Relaxed structures from a DFT study of gaseous Al(NEtMe)2; name: bis(ethylmethylamido)aluminium

They can include metastable forms and fragments. An ion may have rearranged or come apart. Learned potentials proposed many of the starting structures.

The neutral form of Al(NEtMe)2 (1 Al, 6 C, 16 H and 2 N atoms, doublet), relaxed in ωB97X-D3(BJ):
25
pbc="F F F"
Al -1.414 -1.014 -0.355
C -0.04 2.668 -0.083
C -0.196 1.501 -1.06
N -1.405 0.707 -0.862
C -2.622 1.405 -1.245
H -0.035 2.308 0.958
H 0.904 3.206 -0.268
H -0.861 3.395 -0.182
H 0.68 0.838 -0.974
H -0.181 1.893 -2.097
H -2.564 1.778 -2.286
H -3.488 0.726 -1.185
H -2.842 2.271 -0.594
C 2.391 -0.996 0.651
C 0.982 -0.94 1.245
N -0.011 -1.719 0.513
C 0.162 -3.156 0.657
H 3.084 -0.366 1.232
H 2.793 -2.021 0.653
H 2.39 -0.639 -0.392
H 0.648 0.11 1.285
H 1.019 -1.287 2.297
H -0.676 -3.693 0.184
H 1.092 -3.523 0.185
H 0.19 -3.455 1.723

The cation of Al(NEtMe)2 (1 Al, 6 C, 16 H and 2 N atoms, charge +1, singlet), relaxed in ωB97X-D3(BJ):
25
pbc="F F F"
Al 0.002 -0.001 -0.001
C -1.139 -0.149 -2.139
C -1.516 -1.475 -1.483
N -0.874 -1.486 -0.168
C -1.089 -2.659 0.663
H -0.036 -0.065 -2.283
H -1.525 0.719 -1.556
H -1.554 -0.008 -3.146
H -1.168 -2.319 -2.102
H -2.613 -1.554 -1.389
H -0.56 -2.554 1.622
H -0.716 -3.57 0.166
H -2.162 -2.798 0.881
C 1.138 0.15 2.139
C 1.517 1.475 1.483
N 0.875 1.485 0.167
C 1.09 2.658 -0.663
H 1.52 -0.719 1.555
H 0.035 0.069 2.287
H 1.557 0.007 3.144
H 1.169 2.32 2.101
H 2.614 1.554 1.39
H 0.714 3.569 -0.166
H 2.162 2.799 -0.88
H 0.561 2.554 -1.622

The anion of Al(NEtMe)2 (1 Al, 6 C, 16 H and 2 N atoms, charge -1, singlet), relaxed in ωB97X-D3(BJ):
25
pbc="F F F"
Al -1.398 -0.826 -0.976
C -1.963 2.812 0.544
C -1.837 2.025 -0.769
N -0.855 0.968 -0.747
C 0.5 1.462 -0.785
H -1.012 3.301 0.816
H -2.237 2.131 1.366
H -2.735 3.6 0.469
H -1.623 2.751 -1.591
H -2.821 1.575 -1.002
H 0.635 2.235 -1.576
H 0.849 1.928 0.165
H 1.195 0.638 -1.011
C 2.334 -1.357 0.825
C 0.803 -1.308 0.967
N 0.06 -1.747 -0.192
C 0.201 -3.164 -0.43
H 2.666 -0.746 -0.031
H 2.828 -0.974 1.736
H 2.692 -2.387 0.66
H 0.534 -1.922 1.86
H 0.5 -0.276 1.208
H 0.02 -3.771 0.489
H 1.203 -3.461 -0.811
H -0.537 -3.489 -1.186
